Relaxed structures: amorphous SiO2/HfO2 with an oxide layer of 50% Be and 50% W

Each slab has the added oxide between SiO2 below and HfO2 above. Learned potentials melted, quenched and relaxed it. DFT then relaxed only its middle, for up to 12 steps.

A slab (Be4Hf24O112Si24W4), relaxed in r2SCAN:
168
Lattice="10.5 0 0 0 10.5 0 0 0 29" pbc="T T F"
O 4.05 3.231 5.134
O 6.595 4.036 5.207
O 1.349 4.02 5.387
O 7.47 6.649 5.397
O 6.12 1.372 5.544
O 3.249 5.728 5.617
O 5.039 7.69 5.553
Si 5.555 2.891 5.719
O 9.084 4.483 5.806
O 6.96 9.418 5.754
Si 2.902 4.169 5.867
Si 7.578 5.099 5.971
Si 6.583 7.89 6.034
O 8.576 0.774 6.226
Si 0.034 3.964 6.371
Si 3.808 7.034 6.381
Si 7.029 0.372 6.48
O 2.605 8.134 6.491
O 0.534 10.145 6.723
O 0.008 2.388 6.759
Si 9.966 0.881 7.036
O 5.448 2.96 7.325
Si 1.488 8.949 7.377
O 2.979 3.756 7.458
O 6.995 5.216 7.507
O 0.316 5.029 7.563
O 6.71 7.757 7.658
O 4.504 6.445 7.755
O 0.514 7.755 7.933
O 6.599 0.377 8.104
Si 6.077 6.374 8.225
Si 4.164 3.02 8.282
O 2.411 9.719 8.463
O 9.461 0.794 8.565
Si 0.559 6.25 8.574
O 3.743 1.508 8.691
Si 2.591 0.597 9.276
O 1.281 1.535 9.281
O 1.972 6.199 9.394
Si 6.704 0.399 9.707
O 4.504 3.716 9.701
O 9.913 6.051 9.705
O 6.093 6.264 9.784
Si 10.333 1.166 9.885
O 7.715 9.76 10.243
O 7.091 1.872 10.338
O 5.245 10.443 10.293
O 7.97 4.481 10.403
O 3.773 8.01 10.501
O 9.65 2.449 10.551
Be 5.068 6.869 10.693
Si 8.784 5.856 10.826
Si 2.458 6.83 10.827
O 2.715 10.493 10.806
Si 8.148 2.956 10.927
O 0.084 10.481 10.994
Si 3.871 4.135 11.134
O 3.896 5.807 11.136
O 8.248 7.344 11.089
O 1.395 8.15 11.092
Si 4.625 9.261 11.194
O 2.387 3.582 11.36
O 5.89 8.19 11.444
Si 7.477 8.687 11.452
Si 1.418 9.703 11.496
O 1.628 5.927 12.081
Be 1.414 4.361 12.191
O 4.742 3.634 12.435
O 9.235 5.5 12.363
O 8.243 3.069 12.574
O 4.321 9.754 12.707
O 7.692 9.419 12.826
O 1.766 9.787 13.092
Si 9.278 4.151 13.236
O 0.374 3.783 13.264
Be 1.86 6.822 13.289
O 3.179 7.525 13.411
Si 3.166 9.098 13.62
Be 8.28 10.257 13.898
Hf 4.286 3.036 14.245
O 9.794 9.779 14.191
O 0.797 7.265 14.275
O 2.447 3.206 14.613
O 4.782 1.101 14.699
O 9.034 4.29 14.844
O 7.836 0.749 14.936
W 10.254 8.391 15.149
O 3.344 9.467 15.202
O 8.792 7.414 15.405
Hf 0.695 3.592 15.479
O 4.767 4.467 15.51
O 10.321 1.929 15.928
W 4.214 0.27 16.219
Hf 8.405 1.767 16.412
O 6.554 2.76 16.392
O 0.46 5.426 16.45
Hf 8.922 5.651 16.556
O 6.793 5.63 16.725
O 0.511 9.002 16.651
O 3.753 1.939 16.804
W 5.773 4.231 17.05
O 5.671 10.212 17.071
O 1.567 3.442 17.482
O 8.893 3.764 17.51
O 2.915 10.329 17.641
O 8.13 0.532 18.021
O 8.812 6.909 18.026
O 4.175 4.173 18.125
O 3.475 6.877 18.072
Hf 2.284 1.8 18.286
Hf 1.77 5.351 18.367
O 0.949 7.152 18.521
Hf 1.461 9.085 18.569
O 0.691 0.674 18.82
O 6.587 3.89 18.82
Hf 6.305 10.385 19.062
O 0.03 4.989 19.432
O 5.292 8.612 19.393
Hf 8.688 3.943 19.502
O 5.518 1.589 19.571
Hf 9.355 0.27 19.693
Hf 9.739 6.951 19.701
W 4.164 7.208 19.701
O 10.335 8.975 19.776
Hf 4.851 3.504 19.91
O 2.955 2.432 19.981
O 5.22 5.805 20.005
O 2.735 8.681 20.074
O 7.788 9.492 20.103
O 8.415 2.066 20.169
O 2.674 5.689 20.163
O 8.12 5.674 20.235
O 4.007 0.348 21.797
O 9.256 0.349 21.79
O 4.005 3.844 21.797
O 9.254 3.846 21.792
O 4.002 7.342 21.791
O 9.252 7.344 21.785
O 1.477 0.347 21.991
O 6.724 0.344 21.987
O 1.475 3.845 21.991
O 6.724 3.843 21.99
O 1.471 7.345 21.98
O 6.722 7.344 21.98
Hf 2.591 2.097 22.281
Hf 7.84 2.094 22.274
Hf 2.588 5.597 22.275
Hf 7.838 5.594 22.269
Hf 2.588 9.094 22.273
Hf 7.838 9.094 22.267
Hf 0.002 0.344 23.378
Hf 5.253 0.342 23.382
Hf -0.001 3.845 23.38
Hf 5.252 3.843 23.383
Hf -0.001 7.344 23.372
Hf 5.252 7.342 23.375
O 9.201 5.6 23.748
O 3.954 9.093 23.747
O 9.204 9.095 23.742
O 1.145 2.095 23.805
O 3.954 2.097 23.761
O 6.397 2.091 23.801
O 9.203 2.097 23.752
O 1.144 5.598 23.799
O 3.953 5.598 23.752
O 6.396 5.595 23.797
O 1.146 9.092 23.797
O 6.398 9.09 23.797

A slab (Be4Hf24O112Si24W4), relaxed in r2SCAN:
168
Lattice="10.5 0 0 0 10.5 0 0 0 29" pbc="T T F"
O 5.556 5.339 5.17
O 2.915 6.08 5.197
O 3.831 10.454 5.21
O 4.749 7.971 5.291
O 6.627 9.704 5.314
O 1.243 9.675 5.445
O 7.293 3.114 5.723
Si 4.431 6.442 5.676
O 9.223 9.119 5.713
Si 5.069 9.499 5.75
O 1.045 4.351 5.831
O 0.517 7.113 5.829
Si 2.395 0.167 6.008
O 1.891 1.73 6.063
O 9.864 2.401 6.134
Si 1.555 5.878 6.087
Si 6.113 4.17 6.169
Si 0.204 8.68 6.221
Si 7.862 9.688 6.39
Si 0.844 2.901 6.567
O 4.822 3.277 6.641
Si 8.362 2.306 6.7
O 8.015 0.734 6.879
O 4.457 6.346 7.29
O 5.171 9.845 7.349
O 6.718 4.893 7.508
O 2.683 10.059 7.495
O 7.599 8.615 7.605
O 1.917 5.953 7.668
O 0.293 8.938 7.828
Si 4.509 2.993 8.221
O 8.348 3.036 8.171
O 0.941 3.118 8.181
Si 4.021 10.445 8.33
O 3.85 1.557 8.42
Si 3.371 5.82 8.353
Si 7.117 3.914 8.751
O 3.652 4.265 8.77
O 5.876 2.951 9.092
Si 7.662 8.642 9.237
Si 0.164 8.786 9.43
O 3.612 6.678 9.724
Si 0.771 3.104 9.793
O 9.092 9.092 9.782
O 3.993 9.821 9.788
O 7.275 7.198 9.88
O 0.572 7.338 9.903
O 6.602 9.678 9.922
O 7.606 4.654 10.091
O 0.958 10.047 10.115
O 10.144 1.965 10.346
O 0.608 4.58 10.294
O 1.979 2.12 10.454
Be 0.492 6.032 10.694
Si 5.242 9.618 10.76
Si 0.86 0.975 10.857
Si 7.121 5.954 10.886
Si 4.291 6.773 11.186
O 5.567 5.774 11.338
O 4.961 8.231 11.524
O 5.245 0.317 11.864
O 8.063 6.072 12.225
O 0.487 6.308 12.237
O 3.175 6.53 12.329
O 0.894 0.674 12.474
O 1.627 8.677 12.699
Si 1.723 7.077 12.81
Si 4.709 0.332 13.365
Si 1.607 10.098 13.45
O 8.412 8.255 13.591
O 3.2 10.471 13.63
Si 8.501 6.585 13.664
O 8.312 0.552 14.023
O 5.022 1.76 14.085
O 5.733 9.72 14.143
O 7.816 3.788 14.318
O 1.719 6.844 14.479
W 7.513 9.553 14.509
O 9.714 6.034 14.569
O 7.191 6.349 14.726
O 0.91 10.037 14.889
O 0.36 2.661 14.999
Hf 8.952 2.244 15.098
W 7.235 4.807 15.739
W 5.06 2.115 15.922
O 5.609 4.143 15.873
W 0.621 6.627 15.899
O 6.852 1.795 16.01
O 3.345 2.998 15.964
Be 0.597 0.26 16.161
O 7.643 9.21 16.189
O 4.353 0.548 16.404
O 9.596 0.838 16.435
Hf 1.468 2.988 16.546
O 0.896 4.975 16.541
O 9.78 7.701 16.475
O 8.67 3.745 16.554
O 1.866 7.422 17.047
O 1.721 0.977 17.094
O 7.337 5.499 17.519
O 4.988 2.334 18.008
O 4.714 6.261 18.035
O 10.364 2.706 18.172
Hf 3.419 0.873 18.286
Hf 9.014 0.75 18.368
O 9.757 6.069 18.415
Hf 8.913 8.04 18.375
O 4.165 9.431 18.448
O 10.08 9.564 18.365
Hf 3.263 7.515 18.493
Hf 8.794 4.216 18.574
O 7.762 2.347 18.835
O 2.55 2.965 18.797
O 7.428 10.115 18.813
Be 3.273 4.316 19.214
O 2.43 5.609 19.192
O 7.069 7.707 19.301
Hf 5.969 6.059 19.514
Hf 6.013 2.681 19.692
Hf 5.817 9.402 19.694
O 2.008 0.467 19.828
Hf 0.899 2.289 19.842
Hf 0.653 6.284 19.836
O 7.2 4.469 19.882
O 1.824 8.095 19.865
O 4.956 0.84 20.136
O 4.599 4.265 20.093
O 9.881 1.013 20.221
O 10.245 4.267 20.208
O 4.689 7.676 20.241
O 9.746 7.736 20.261
Be 1.431 9.548 20.343
O 5.921 2.553 21.848
O 5.922 6.055 21.85
O 0.671 2.553 21.85
O 0.672 6.053 21.852
O 0.675 9.548 21.855
O 5.922 9.551 21.851
O 3.394 2.561 22.044
O 8.643 2.552 22.042
O 3.393 6.064 22.046
O 8.645 6.056 22.046
O 3.394 9.559 22.046
O 8.646 9.553 22.045
Hf 4.509 0.809 22.332
Hf 9.76 0.804 22.333
Hf 4.509 4.312 22.332
Hf 9.759 4.304 22.333
Hf 4.511 7.81 22.334
Hf 9.763 7.805 22.337
Hf 1.924 2.559 23.434
Hf 7.171 2.552 23.433
Hf 1.923 6.06 23.438
Hf 7.174 6.054 23.435
Hf 1.926 9.557 23.439
Hf 7.175 9.553 23.435
O 0.628 0.809 23.808
O 5.877 0.807 23.807
O 0.628 4.31 23.808
O 5.878 4.308 23.806
O 0.632 7.804 23.813
O 5.882 7.805 23.808
O 3.07 0.811 23.857
O 8.319 0.803 23.857
O 3.07 4.311 23.858
O 8.319 4.302 23.856
O 3.075 7.812 23.865
O 8.324 7.805 23.863

A slab (Be4Hf24O112Si24W4), relaxed in r2SCAN:
168
Lattice="10.5 0 0 0 10.5 0 0 0 29" pbc="T T F"
O 7.792 6.409 5.186
O 9.318 0.576 5.299
O 6.5 4.325 5.339
O 5.131 6.697 5.294
O 0.735 9.336 5.323
O 4.4 3.028 5.376
O 9.634 3.344 5.47
O 7.236 1.981 5.624
O 1.735 3.892 5.561
O 2.828 7.731 5.583
O 10.344 5.91 5.677
Si 6.416 5.857 5.76
Si 5.953 2.95 5.941
O 9.013 8.357 5.939
Si 8.843 1.992 5.959
Si 9.833 9.723 6.035
Si 0.259 4.372 6.08
Si 9.035 6.769 6.141
Si 2.049 9.017 6.181
Si 3.193 3.701 6.289
O 2.794 10.474 6.288
Si 3.943 6.858 6.396
O 3.531 5.275 6.77
O 3.059 2.506 7.411
O 6.294 5.914 7.39
O 9.304 1.963 7.528
O 5.747 2.725 7.529
Si 2.815 0.906 7.641
O 4.352 7.884 7.632
O 9.842 10.011 7.636
O 0.318 4.396 7.707
O 8.743 6.346 7.714
O 1.593 8.544 7.663
O 1.346 0.961 8.332
Si 10.226 0.905 8.362
O 3.918 0.04 8.526
Si 7.461 5.685 8.492
O 7.516 4.09 8.809
O 1.235 6.474 8.928
Si 4.215 8.948 8.881
Si 6.333 3.025 8.979
O 2.726 4.317 8.975
Si 1.219 4.881 8.993
Si 1.556 8.015 9.173
O 6.874 1.616 9.514
O 9.458 0.881 9.837
O 3.006 8.357 9.79
O 5.5 8.948 9.835
O 5.239 3.826 9.852
O 7.426 6.368 9.964
Si 3.66 3.731 10.175
O 0.516 8.602 10.274
Si 7.966 0.983 10.531
O 3.332 2.21 10.482
O 0.822 4.59 10.575
O 7.31 10.137 11.138
O 8.748 4.451 11.327
Si 8.255 5.982 11.295
Si 5.81 9.499 11.342
O 3.339 4.801 11.381
Be 3.633 1.22 11.544
O 9.448 7.003 11.572
Si 1.813 5.198 11.749
Si 0.317 7.844 11.707
O 7.945 1.988 11.801
O 4.592 0.004 11.869
O 1.539 6.778 11.921
Si 8.865 3.179 12.309
O 10.349 2.578 12.374
O 5.862 8.362 12.454
O 7.307 6.071 12.614
O 2.807 1.306 12.874
O 0.272 8.827 12.971
Be 6.323 7.17 13.123
O 1.584 4.511 13.219
O 5.349 3.071 13.388
Be 3.714 10.468 13.383
Hf 1.278 2.342 13.634
O 8.373 3.674 13.817
O 2.636 9.385 13.909
Be 7.669 5.644 14.076
O 4.624 0.596 14.597
O 0.566 0.681 14.579
O 6.476 6.635 14.642
W 0.998 9.452 14.675
W 4.591 2.372 14.752
O 3.508 5.849 14.766
O 2.854 3.049 14.907
O 0.269 3.595 15.091
O 8.839 5.623 15.129
Si 9.203 3.982 15.233
W 2.059 5.045 15.168
O 9.97 8.586 15.421
O 0.907 6.389 15.468
O 5.471 2.93 16.208
W 6.103 6.958 16.431
O 1.73 9.395 16.375
O 5.216 8.401 16.525
O 8.552 3.435 16.553
Hf 9.704 6.96 16.562
O 2.279 4.541 16.881
O 5.247 5.575 17.066
O 7.672 7.146 17.422
O 9.951 5.401 17.881
O 3.361 7.48 18.146
O 0.201 7.797 18.134
O 3.7 2.181 18.2
Hf 5.502 3.424 18.243
O 7.189 2.19 18.345
Hf 1.93 8.745 18.277
O 0.263 2.639 18.433
Hf 8.837 3.679 18.569
Hf 2.168 3.57 18.671
O 6.972 4.712 18.803
O 4.043 4.546 19.158
O 1.975 10.482 19.307
O 9.061 0.018 19.401
O 5.495 10.395 19.586
O 1.707 5.199 19.721
Hf 0.054 6.389 19.726
Hf 3.579 6.392 19.749
Hf 7.263 0.875 19.79
Hf 3.869 0.993 19.811
Hf 0.142 1.132 19.785
Hf 7.372 6.403 19.83
O 9.023 5.091 20.14
O 5.409 2.411 20.228
O 5.489 7.151 20.158
O 8.895 7.641 20.238
O 1.872 7.708 20.238
O 2.035 2.337 20.316
O 8.945 2.385 20.283
O 0.196 1.192 21.899
O 3.693 1.193 21.899
O 7.194 1.194 21.901
O 0.196 6.443 21.891
O 3.696 6.444 21.891
O 7.197 6.444 21.893
O 0.196 3.719 22.089
O 3.693 3.719 22.086
O 7.194 3.72 22.088
O 0.195 8.97 22.089
O 3.701 8.972 22.088
O 7.199 8.973 22.085
Hf 1.944 2.602 22.381
Hf 5.443 2.604 22.378
Hf 8.944 2.604 22.38
Hf 1.948 7.856 22.372
Hf 5.449 7.856 22.372
Hf 8.946 7.855 22.374
Hf 0.197 5.191 23.476
Hf 3.695 5.192 23.474
Hf 7.196 5.192 23.476
Hf 0.196 10.439 23.483
Hf 3.698 10.439 23.482
Hf 7.198 10.44 23.482
O 1.944 6.484 23.844
O 5.446 6.487 23.846
O 8.948 6.485 23.848
O 1.944 1.232 23.857
O 5.441 1.236 23.855
O 8.948 1.234 23.855
O 1.946 4.042 23.906
O 5.444 4.046 23.9
O 8.945 4.044 23.904
O 1.949 9.29 23.902
O 5.451 9.293 23.904
O 8.944 9.291 23.907

A slab (Be4Hf24O112Si24W4), relaxed in r2SCAN:
168
Lattice="10.5 0 0 0 10.5 0 0 0 29" pbc="T T F"
O 3.676 7.601 5.135
O 5.307 5.463 5.35
O 3.082 10.198 5.268
O 2.122 2.226 5.431
O 2.661 4.949 5.425
O 0.123 4.007 5.626
O 5.762 9.239 5.641
Si 3.829 6.07 5.732
Si 4.127 9.036 5.814
O 0.396 0.261 5.859
O 7.866 4.524 5.883
O 7.292 7.121 5.875
O 8.358 9.813 5.938
Si 1.979 0.696 6.007
O 8.884 2.026 5.984
Si 1.704 3.715 5.988
Si 6.698 5.622 6.231
Si 9.169 3.607 6.309
Si 7.172 8.71 6.307
Si 9.377 0.523 6.437
O 3.804 6.419 7.315
O 4.008 9.13 7.43
O 2.336 0.606 7.602
O 1.901 3.538 7.591
O 6.119 5.39 7.782
O 9.402 3.874 7.894
O 7.287 8.563 7.941
O 9.405 0.626 8.064
O 8.967 6.445 8.178
Si 3.455 10.267 8.426
Si 4.685 5.792 8.506
Si 9.754 5.168 8.799
O 4.608 0.813 8.948
O 0.86 5.498 8.851
Si 8.414 7.812 8.852
Si 2.042 4.335 8.99
O 3.635 4.676 9.111
O 9.718 8.746 9.075
Si 9.662 10.329 9.421
O 2.853 9.484 9.701
O 4.882 6.772 9.786
O 0.453 0.338 10.218
O 9.133 4.835 10.229
O 1.635 3.51 10.33
O 7.752 7.449 10.263
O 8.418 0.092 10.39
Si 5.13 0.885 10.5
O 6.078 10.114 10.855
O 5.877 2.264 10.955
Si 3.138 9.664 11.29
Si 4.626 6.977 11.384
O 3.844 0.624 11.457
Si 7.502 10.217 11.647
Si 0.623 0.32 11.842
Si 9.021 4.686 11.812
Si 7.55 7.283 11.846
O 4.04 8.428 11.761
Si 1.284 3.348 11.911
O 3.572 5.93 12.008
O 7.926 3.55 12.14
O 6.05 6.783 12.129
O 1.802 9.746 12.168
O 0.992 1.823 12.259
Si 6.779 2.439 12.314
O 10.492 4.274 12.351
O 8.566 6.138 12.416
O 7.759 8.798 12.452
O 9.846 10.341 12.632
O 7.376 0.977 12.668
O 2.513 3.765 12.859
Si 3.141 5.16 13.368
O 5.846 2.902 13.564
Be 9.592 9.485 13.816
O 10.084 8.007 13.908
O 1.854 5.954 14.077
O 4.37 4.935 14.354
W 0.3 6.668 14.829
O 9.175 10.289 15.14
W 5.703 3.711 15.229
O 6.883 5.018 15.395
O 9.529 5.626 15.442
O 5.987 9.931 15.4
O 1.117 1.959 15.497
O 1.245 9.837 15.813
Be 4.575 9.842 15.821
O 6.69 2.45 16.085
W 0.078 0.648 16.205
O 3.716 8.466 16.185
O 3.546 0.398 16.317
O 4.232 3.322 16.305
O 0.83 7.453 16.266
O 7.674 7.794 16.383
Hf 7.59 9.721 16.376
Be 2.598 9.591 16.609
Hf 2.764 2.157 16.903
O 9.31 1.824 16.984
Hf 7.8 6.01 17.069
O 5.352 6.443 17.07
O 1.157 1.071 17.788
W 4.18 7.501 17.769
O 9.801 9.678 17.79
O 2.424 6.6 17.941
O 7.165 0.309 17.998
O 6.358 4.278 17.961
O 9.543 6.686 18.034
Hf 7.423 2.516 18.098
O 1.84 3.737 18.082
O 9.044 4.129 18.167
O 2.328 9.188 18.159
O 5.315 8.803 18.316
Hf 0.64 7.89 18.365
Hf 0.072 2.683 18.744
O 3.362 1.608 18.861
O 7.396 6.426 19.118
O 5.832 1.899 19.366
O 8.767 1.823 19.469
Be 4.432 2.526 19.463
Hf 2.301 5.224 19.509
O 4.229 6.484 19.516
Hf 5.862 10.349 19.632
Hf 2.219 0.091 19.674
Hf 5.918 5.212 19.688
Hf 9.263 5.471 19.716
Hf 9.322 10.441 19.698
O 0.724 6.505 19.854
O 0.57 1.271 20.115
O 4.088 3.921 20.077
O 0.517 9.2 20.1
O 0.432 4.081 20.18
O 7.587 9.467 20.224
O 7.586 4.164 20.301
O 4.015 9.739 20.266
O 2.306 0.027 21.844
O 5.806 0.029 21.839
O 9.297 0.029 21.841
O 2.308 5.278 21.849
O 5.811 5.281 21.85
O 9.3 5.279 21.852
O 2.311 2.749 22.037
O 5.807 2.752 22.043
O 9.306 2.753 22.04
O 2.309 7.999 22.04
O 5.812 7.999 22.043
O 9.308 7.999 22.04
Hf 0.559 3.866 22.329
Hf 4.059 3.866 22.331
Hf 7.557 3.869 22.334
Hf 0.558 9.114 22.326
Hf 4.061 9.113 22.324
Hf 7.559 9.115 22.324
Hf 2.308 1.277 23.427
Hf 5.807 1.275 23.427
Hf 9.305 1.278 23.426
Hf 2.31 6.529 23.432
Hf 5.811 6.528 23.437
Hf 9.308 6.529 23.436
O 0.559 2.422 23.849
O 0.56 5.232 23.804
O 4.059 5.231 23.806
O 7.556 5.232 23.814
O 0.551 10.482 23.797
O 4.061 10.479 23.797
O 7.554 10.482 23.798
O 4.056 2.421 23.856
O 7.557 2.424 23.857
O 0.559 7.675 23.855
O 4.06 7.674 23.854
O 7.561 7.677 23.859

A slab (Be4Hf24O112Si24W4), relaxed in r2SCAN:
168
Lattice="10.5 0 0 0 10.5 0 0 0 29" pbc="T T F"
O 2.317 4.683 5.103
O 4.77 3.497 5.296
O 10.159 4.002 5.265
O 4.715 6.122 5.373
O 7.372 3.883 5.655
Si 3.841 4.795 5.695
O 1.594 2.268 5.877
Si 1.159 3.825 5.891
O 6.919 7.622 5.907
O 6.469 1.469 6.128
O 2.811 0.039 6.249
Si 6.066 3.047 6.179
Si 8.874 3.632 6.217
O 8.157 9.908 6.25
Si 5.41 7.195 6.383
O 8.982 2.022 6.51
O 4.389 8.449 6.451
O 9.612 7.793 6.664
Si 7.846 0.887 6.806
Si 8.081 8.376 6.791
Si 2.26 1.358 7.025
Si 3.17 9.232 7.142
O 3.602 4.779 7.294
O 1.856 8.238 7.309
O 1.033 4.197 7.478
O 8.996 4.578 7.539
O 3.384 2.216 7.838
O 5.712 3.369 7.751
Si 0.318 7.854 7.784
O 5.585 6.609 7.898
O 1.217 0.791 8.128
Si 4.162 3.597 8.237
O 7.768 0.681 8.391
Si 10.361 4.846 8.392
O 7.567 8.204 8.35
O 3.718 9.927 8.519
O 0.245 6.421 8.558
O 10.392 9.069 8.761
Si 6.727 6.967 9.001
Si 0.458 10.488 9.314
O 7.595 5.639 9.421
O 5.6 0.843 9.62
O 7.457 2.92 9.553
Si 7.115 1.327 9.719
O 4.032 4.119 9.747
Si 4.255 0.021 9.949
O 9.886 4.216 9.906
O 9.788 0.865 10.011
Si 8.034 4.272 10.152
O 6.101 7.558 10.317
O 1.667 4.996 10.62
O 3.67 6.665 10.594
O 1.418 10.283 10.593
O 3.43 1.216 10.672
Si 3.295 5.111 10.818
O 4.325 9.27 10.975
O 1.204 2.495 11.122
O 7.625 0.863 11.189
Si 0.597 3.962 11.239
Si 4.765 7.728 11.208
Si 2.017 1.075 11.433
Si 9.18 0.534 11.511
O 7.93 4.267 11.701
O 9.313 9.386 11.692
O 3.649 4.562 12.272
O 7.801 7.094 12.413
O 10.409 4.412 12.638
O 5.124 7.335 12.7
O 9.873 1.161 12.778
O 0.169 6.932 12.759
Be 8.798 4.514 12.886
W 9.245 7.976 12.854
O 2.035 0.741 12.971
Be 0.64 5.73 13.764
Si 3.452 4.702 13.901
Hf 6.341 6.33 13.917
O 8.116 5.154 14.082
O 2.159 5.708 14.136
Hf 0.683 0.755 14.437
O 3.168 3.209 14.452
O 4.85 5.228 14.494
O 9.084 8.364 14.543
O 0.954 9.3 15.206
O 9.289 0.429 15.326
O 6.532 7.668 15.286
O 0.631 2.653 15.35
O 8.274 2.82 15.386
O 10.492 5.873 15.352
O 2.343 0.899 15.71
Be 1.659 5.881 15.872
Hf 8.849 4.619 15.966
W 2.34 2.848 16.186
O 2.409 4.657 16.373
Hf 10.318 8.025 16.361
O 4.099 8.838 16.516
W 8.88 1.573 16.647
O 7.312 5.602 16.608
Si 6.991 7.199 16.761
Hf 2.414 9.658 16.756
O 4.145 2.293 16.963
O 1.548 7.052 16.974
O 8.447 7.807 17.252
O 7.593 0.71 17.505
O 10.382 1.135 17.54
O 9.119 3.489 17.67
Be 4.61 8.222 17.818
O 0.595 9.103 17.819
O 1.762 2.881 17.892
O 6.018 7.543 17.98
O 6.573 3.224 18.06
O 2.32 0.334 18.421
W 5.021 2.414 18.549
O 5.257 0.437 18.819
O 3.485 8.413 18.936
O 4.225 4.024 18.976
O 10.036 7.029 19.234
Hf 1.473 7.367 19.159
Hf 0.175 0.31 19.355
Hf 8.018 3.502 19.502
O 9.042 9.552 19.497
Hf 7.409 0.245 19.62
Hf 8.133 7.466 19.582
O 9.005 1.673 19.738
Hf 2.379 3.557 19.712
O 7.621 5.497 19.796
Hf 3.486 10.331 19.848
O 3.775 1.932 19.996
O 1.653 5.461 19.979
O 1.165 1.959 20.241
O 6.53 2.144 20.186
O 6.678 8.94 20.205
O 1.357 9.176 20.22
O 2.631 0.242 21.795
O 7.882 0.235 21.803
O 2.629 3.744 21.799
O 7.88 3.741 21.802
O 7.877 7.24 21.801
O 2.624 7.251 21.797
O 0.105 0.243 21.99
O 5.356 0.242 21.995
O 0.104 3.744 21.991
O 5.356 3.742 21.996
O 0.1 7.244 21.99
O 5.351 7.242 21.993
Hf 1.221 1.993 22.28
Hf 6.471 1.991 22.288
Hf 1.218 5.495 22.281
Hf 6.468 5.494 22.287
Hf 1.22 8.994 22.279
Hf 6.47 8.992 22.286
Hf 3.884 0.24 23.38
Hf 9.139 0.239 23.382
Hf 3.884 3.741 23.383
Hf 9.136 3.741 23.384
Hf 3.881 7.243 23.381
Hf 9.134 7.242 23.383
O 2.592 1.994 23.752
O 5.033 1.991 23.809
O 7.845 1.994 23.758
O 10.285 1.991 23.803
O 2.589 5.497 23.752
O 5.029 5.492 23.809
O 7.842 5.494 23.757
O 10.283 5.493 23.806
O 2.591 8.998 23.753
O 5.032 8.99 23.808
O 7.842 8.991 23.759
O 10.285 8.992 23.806
